Relaxed structures: Fd-3m MgAl2O4(110) on P-4m2 InGaSb2(100) [zincblende (110)]

2 cells of MgAl2O4(110) on 3 of InGaSb2(100), with [001] along [011]; the film is strained by −2.9% and −4.5% in the plane and +2.5% along its normal. The learned potential PET-MAD placed the film on the substrate, for up to three pairs of terminations. DFT then relaxed up to 6 Å on each side of the interface, with the rest of the substrate held and the rest of the film rigid, and the same atoms of each slab alone.

The strained slab of Fd-3m MgAl2O4(110) alone (56 Al, 28 Mg and 112 O atoms), relaxed in r2SCAN+rVV10:
196
Lattice="4.4447 6.3882 0 -8.8893 6.3882 0 0 0 33.6" pbc="T T F"
O 2.31 5.817 6.529
O -2.134 9.011 6.529
O -0.777 2.543 6.784
O -5.222 5.737 6.784
Al 2.645 7.461 6.89
Al -1.799 10.655 6.89
O 1.402 8.426 7.721
O -3.042 11.62 7.721
Mg 0.946 5.161 7.784
Mg -0.587 8.284 7.826
Mg -3.499 8.355 7.784
Mg -5.031 11.478 7.826
Al -1.808 3.526 8.046
O -0.929 5.078 7.998
Al -6.252 6.72 8.046
O -5.374 8.273 7.998
Al 0.303 2.11 8.222
O 1.46 3.412 8.185
Al -4.141 5.304 8.222
O -2.985 6.606 8.185
O -0.754 0.572 8.281
O -5.198 3.766 8.281
O -2.946 4.37 9.222
O -7.391 7.565 9.222
O -0.959 2.674 9.43
O -5.404 5.868 9.43
Al -1.827 5.924 9.39
Al -6.272 9.118 9.39
O 1.511 5.997 9.62
O -0.796 7.459 9.62
O -2.933 9.191 9.62
O -5.241 10.653 9.62
Al 2.606 7.462 9.659
Al -1.839 10.656 9.659
Mg -3.46 3.569 10.916
Al 2.553 5.072 10.94
O -0.854 5.263 10.928
Al 0.329 6.695 10.928
Mg -7.905 6.763 10.916
Al -1.892 8.266 10.94
O -5.299 8.457 10.928
Al -4.116 9.889 10.928
Mg -0.236 3.506 11.001
O 1.621 3.461 10.96
Mg -4.681 6.7 11.001
O -2.824 6.655 10.96
O 3.545 6.705 11.023
O 1.517 8.144 10.975
O -0.899 9.899 11.023
O -2.928 11.339 10.975
O 1.5 5.964 12.24
O -0.823 7.415 12.241
O -2.944 9.159 12.24
O -5.267 10.61 12.241
Al -1.884 5.891 12.416
Al 2.561 7.488 12.416
Al -6.328 9.085 12.416
Al -1.884 10.682 12.416
O -0.822 2.624 12.591
O -2.945 4.367 12.591
O -5.266 5.818 12.591
O -7.389 7.561 12.591
Al 0.339 1.899 13.877
O 1.529 3.35 13.876
Al -1.882 3.496 13.877
Al -4.106 5.093 13.877
O -0.93 5.12 13.877
Mg 0.946 5.144 13.877
O -2.916 6.545 13.876
Al -6.327 6.691 13.877
O 3.594 6.835 13.877
Mg -0.266 8.236 13.877
O -5.375 8.314 13.877
Mg -3.499 8.338 13.877
O 1.609 8.262 13.877
O -0.851 10.029 13.877
Mg -4.711 11.43 13.877
O -2.836 11.456 13.877
O -0.823 2.624 15.163
O -2.944 4.367 15.162
O -5.267 5.819 15.163
O -7.389 7.561 15.162
Al -1.884 5.891 15.338
Al 2.561 7.488 15.338
Al -6.328 9.085 15.338
Al -1.884 10.682 15.338
O 1.5 5.964 15.514
O -0.822 7.415 15.513
O -2.945 9.158 15.514
O -5.266 10.609 15.513
Mg -0.266 3.444 16.799
Mg -3.499 3.547 16.799
O 1.609 3.471 16.799
Al 2.562 5.093 16.799
O -0.851 5.238 16.799
Mg -4.711 6.638 16.799
Mg -7.943 6.741 16.799
O -2.836 6.665 16.799
Al 0.339 6.69 16.799
O 3.515 6.717 16.799
O 1.529 8.142 16.799
Al -1.882 8.288 16.799
O -5.295 8.432 16.799
Al -4.106 9.884 16.799
O -0.93 9.911 16.799
O -2.916 11.336 16.799
O 1.5 5.964 18.084
O -0.823 7.415 18.085
O -2.944 9.159 18.084
O -5.267 10.61 18.085
Al -1.884 5.891 18.26
Al 2.561 7.488 18.26
Al -6.328 9.085 18.26
Al -1.884 10.682 18.26
O -0.822 2.624 18.435
O -2.945 4.367 18.436
O -5.266 5.818 18.435
O -7.389 7.561 18.436
Al 0.339 1.899 19.721
O 1.529 3.35 19.721
Al -1.882 3.496 19.721
Al -4.106 5.093 19.721
O -0.93 5.12 19.721
Mg 0.946 5.144 19.721
O -2.916 6.545 19.721
Al -6.327 6.691 19.721
O 3.594 6.835 19.721
Mg -0.266 8.236 19.721
O -5.375 8.314 19.721
Mg -3.499 8.338 19.721
O 1.609 8.262 19.721
O -0.851 10.029 19.721
Mg -4.711 11.43 19.721
O -2.836 11.456 19.721
O -0.823 2.624 21.007
O -2.944 4.367 21.007
O -5.267 5.819 21.007
O -7.389 7.561 21.007
Al -1.884 5.891 21.182
Al 2.561 7.488 21.182
Al -6.328 9.085 21.182
Al -1.884 10.682 21.182
O 1.5 5.964 21.358
O -0.822 7.415 21.358
O -2.945 9.158 21.358
O -5.266 10.609 21.358
Mg -0.235 3.509 22.595
O 1.621 3.462 22.629
Mg -4.68 6.703 22.595
O -2.823 6.656 22.629
O 3.548 6.703 22.564
O 1.516 8.142 22.614
O -0.896 9.897 22.564
O -2.928 11.336 22.614
Mg -3.456 3.566 22.677
Al 2.553 5.07 22.652
O -0.857 5.264 22.662
Al 0.326 6.694 22.666
Mg -7.901 6.76 22.677
Al -1.892 8.264 22.652
O -5.301 8.458 22.662
Al -4.119 9.889 22.666
Al 2.608 7.457 23.921
Al -1.836 10.652 23.921
O 1.512 5.999 23.969
O -0.797 7.458 23.973
O -2.933 9.193 23.969
O -5.242 10.652 23.973
O -0.97 2.673 24.157
O -5.414 5.867 24.157
Al -1.831 5.924 24.197
Al -6.275 9.118 24.197
O -2.95 4.372 24.366
O -7.395 7.566 24.366
O -0.76 0.576 25.31
O -5.205 3.77 25.31
Al 0.297 2.108 25.364
O 1.457 3.41 25.402
Al -4.147 5.302 25.364
O -2.988 6.605 25.402
Al -1.817 3.526 25.543
Al -6.261 6.72 25.543
O -0.938 5.08 25.593
O -5.383 8.274 25.593
Mg 0.94 5.163 25.787
Mg -0.59 8.29 25.759
Mg -3.505 8.357 25.787
Mg -5.034 11.484 25.759
O 1.388 8.446 25.899
O -3.056 11.64 25.899
Al 2.634 7.466 26.698
Al -1.811 10.66 26.698
O -0.779 2.545 26.804
O -5.224 5.739 26.804
O 2.297 5.819 27.052
O -2.147 9.013 27.052

The interface (56 Al, 15 Ga, 15 In, 28 Mg, 112 O and 30 Sb atoms), relaxed in r2SCAN+rVV10:
256
Lattice="4.4447 6.3882 0 -8.8893 6.3882 0 0 0 56" pbc="T T F"
Sb -2.229 4.46 6.722
Sb 2.215 4.46 6.722
Sb -2.229 10.848 6.722
In -4.452 5.939 7.472
In -0.007 5.939 7.472
In -4.452 12.327 7.472
Ga -2.217 3.246 9.104
Ga 2.228 3.246 9.104
Ga -2.217 9.634 9.104
Sb 0.003 1.752 9.164
Sb -4.441 8.14 9.164
Sb 0.003 8.14 9.164
In 0 0 11.381
Sb -2.222 4.681 11.381
Sb 2.222 4.681 11.381
In -4.445 6.388 11.381
In 0 6.388 11.381
Sb -2.222 11.069 11.381
Sb 0 1.708 13.604
Ga -2.222 3.194 13.604
Ga 2.222 3.194 13.604
Sb -4.445 8.096 13.604
Sb 0 8.096 13.604
Ga -2.222 9.582 13.604
In 0 0 15.826
Sb -2.222 4.681 15.826
Sb 2.222 4.681 15.826
In -4.445 6.388 15.826
In 0 6.388 15.826
Sb -2.222 11.069 15.826
Sb 0 1.708 18.048
Ga -2.222 3.194 18.048
Ga 2.222 3.194 18.048
Sb -4.445 8.096 18.048
Sb 0 8.096 18.048
Ga -2.222 9.582 18.048
In 0 0 20.271
Sb -2.222 4.681 20.271
Sb 2.222 4.681 20.271
In -4.445 6.388 20.271
In 0 6.388 20.271
Sb -2.222 11.069 20.271
Sb 0.01 1.697 22.497
Ga -2.188 3.203 22.519
Ga 2.212 3.206 22.472
Sb -4.445 8.086 22.459
Ga -2.237 9.58 22.491
Sb -0.005 8.115 22.553
In -4.401 6.14 24.474
Sb 2.13 4.894 24.58
Sb -2.268 11.08 24.688
In 0.013 0.067 24.776
Sb -2.104 4.624 24.804
In -0.086 6.613 24.946
Ga -6.833 9.238 26.176
Sb -4.481 8.161 26.324
Ga -2.274 9.513 26.834
Ga -1.937 3.107 27.045
Sb 0.141 1.416 27.224
Sb 0.008 8.189 27.341
O -1.367 4.331 28.511
O -3.021 9.656 28.603
Al 0.295 5.117 28.879
O 1.853 5.904 28.918
Al -4.192 8.293 28.936
O -5.261 6.793 29.117
O 1.078 3.653 29.547
Mg 2.874 4.508 30
Mg 1.886 7.435 30.089
Mg -1.259 7.722 30.09
Mg -2.521 10.749 30.111
O -3.163 7.495 30.25
O -5.255 9.055 30.244
Al -1.941 4.303 30.256
O -0.626 5.83 30.3
O -2.988 2.883 30.355
O -5.104 4.377 30.368
Al -4.31 5.953 30.397
O -7.538 6.117 30.395
Al -6.361 7.433 30.393
O -0.743 1.2 30.462
Al 0.202 2.593 30.547
O -3.026 5.141 31.427
Al -4.147 3.523 31.634
O -0.714 3.731 31.555
O -7.483 8.273 31.595
Al -8.655 6.659 31.683
O -5.175 6.894 31.694
Al -4.15 8.418 31.749
O 3.56 5.178 31.844
Al 0.142 5.314 31.883
O 1.309 6.696 31.899
O -0.789 8.413 31.869
O -3.102 9.909 31.861
O -0.764 1.022 33.198
O -3.214 2.823 33.193
Mg -1.352 2.806 33.186
Mg 1.901 2.751 33.223
O -5.177 4.23 33.181
O 1.252 4.532 33.169
Mg -2.646 5.931 33.167
O -7.707 5.972 33.196
Mg -5.845 5.984 33.229
Al 2.488 5.981 33.172
Al 0.271 7.616 33.203
O -3.129 7.745 33.194
O -5.129 9.159 33.201
Al -1.945 9.191 33.163
Al -4.194 10.758 33.169
O -0.759 5.995 33.26
O 3.642 5.255 34.478
O 1.319 6.706 34.477
O -0.803 8.449 34.478
O -3.126 9.9 34.477
Al 0.258 0.391 34.653
Al -4.186 3.585 34.653
Al 0.258 5.182 34.653
Al -4.186 8.376 34.653
O 1.319 1.915 34.828
O -0.804 3.658 34.828
O -3.125 5.109 34.828
O -5.248 6.852 34.828
O -0.695 1.162 36.114
Al 0.257 2.785 36.114
O -3.154 2.931 36.113
O -5.14 4.356 36.114
Al -1.964 4.383 36.114
O 1.21 4.408 36.114
Mg 3.086 4.434 36.114
O -0.775 5.835 36.114
Al -4.188 5.979 36.114
O -7.599 6.125 36.113
Mg 1.873 7.526 36.114
Al -6.409 7.577 36.114
O -3.234 7.602 36.114
Mg -1.359 7.628 36.114
O -5.219 9.029 36.114
Mg -2.571 10.72 36.114
O 1.319 1.915 37.399
O -0.803 3.657 37.4
O -3.126 5.109 37.399
O -5.247 6.851 37.4
Al 0.258 0.391 37.575
Al -4.186 3.585 37.575
Al 0.258 5.182 37.575
Al -4.186 8.376 37.575
O 3.641 5.255 37.75
O 1.319 6.706 37.751
O -0.804 8.449 37.75
O -3.125 9.9 37.751
O -0.775 1.044 39.036
Mg 1.873 2.735 39.036
O -3.234 2.811 39.036
Mg -1.359 2.837 39.036
O -5.219 4.238 39.036
O 1.29 4.529 39.036
Mg -2.571 5.929 39.036
O -7.679 6.005 39.036
Mg -5.804 6.032 39.036
O -0.695 5.953 39.036
Al 2.481 5.98 39.036
Al 0.257 7.577 39.036
O -3.154 7.723 39.036
O -5.14 9.147 39.036
Al -1.964 9.174 39.036
Al -4.188 10.771 39.036
O 3.642 5.255 40.322
O 1.319 6.706 40.321
O -0.803 8.449 40.322
O -3.126 9.9 40.321
Al 0.258 0.391 40.497
Al -4.186 3.585 40.497
Al 0.258 5.182 40.497
Al -4.186 8.376 40.497
O 1.319 1.915 40.673
O -0.804 3.658 40.672
O -3.125 5.109 40.673
O -5.248 6.852 40.672
O -0.695 1.162 41.958
Al 0.257 2.785 41.958
O -3.154 2.931 41.958
O -5.14 4.356 41.958
Al -1.964 4.383 41.958
O 1.21 4.408 41.958
Mg 3.086 4.434 41.958
O -0.775 5.835 41.958
Al -4.188 5.979 41.958
O -7.599 6.125 41.958
Mg 1.873 7.526 41.958
Al -6.409 7.577 41.958
O -3.234 7.602 41.958
Mg -1.359 7.628 41.958
O -5.219 9.029 41.958
Mg -2.571 10.72 41.958
O 1.319 1.915 43.244
O -0.803 3.657 43.244
O -3.126 5.109 43.244
O -5.247 6.851 43.244
Al 0.258 0.391 43.419
Al -4.186 3.585 43.419
Al 0.258 5.182 43.419
Al -4.186 8.376 43.419
O 3.641 5.255 43.594
O 1.319 6.706 43.595
O -0.804 8.449 43.594
O -3.125 9.9 43.595
Mg -1.39 2.773 44.832
Mg -5.835 5.967 44.832
O -0.729 5.967 44.8
O -5.174 9.161 44.8
O -0.769 1.018 44.898
Mg 1.831 2.716 44.914
O -3.247 2.82 44.866
O -5.214 4.212 44.898
O 1.303 4.528 44.851
Mg -2.614 5.91 44.914
O -7.691 6.014 44.866
Al 2.493 5.976 44.903
Al 0.266 7.6 44.889
O -3.142 7.723 44.851
Al -1.951 9.17 44.903
Al -4.178 10.794 44.889
Al 0.211 5.213 46.157
O 3.616 5.212 46.21
O 1.307 6.671 46.206
Al -4.234 8.407 46.157
O -0.828 8.406 46.21
O -3.137 9.865 46.206
Al 0.205 0.358 46.434
Al -4.239 3.552 46.434
O -0.656 3.609 46.394
O -5.1 6.803 46.394
O 1.325 1.91 46.603
O -3.12 5.104 46.603
O -0.865 5.706 47.547
O -5.31 8.9 47.547
O -3.082 2.871 47.639
Al -1.923 4.174 47.601
O -7.527 6.065 47.639
Al -6.367 7.368 47.601
O -0.687 1.202 47.83
Al 0.191 2.756 47.78
O -5.132 4.396 47.83
Al -4.253 5.95 47.78
Mg 1.879 7.507 48.024
Mg -1.036 7.574 47.996
Mg -2.565 10.701 48.024
Mg -5.48 10.768 47.996
O 1.431 4.224 48.136
O -3.014 7.418 48.136
Al 0.186 5.204 48.935
Al -4.259 8.398 48.935
O -0.846 3.737 49.041
O -5.29 6.931 49.041
O 0.522 6.851 49.288
O -3.923 10.046 49.288
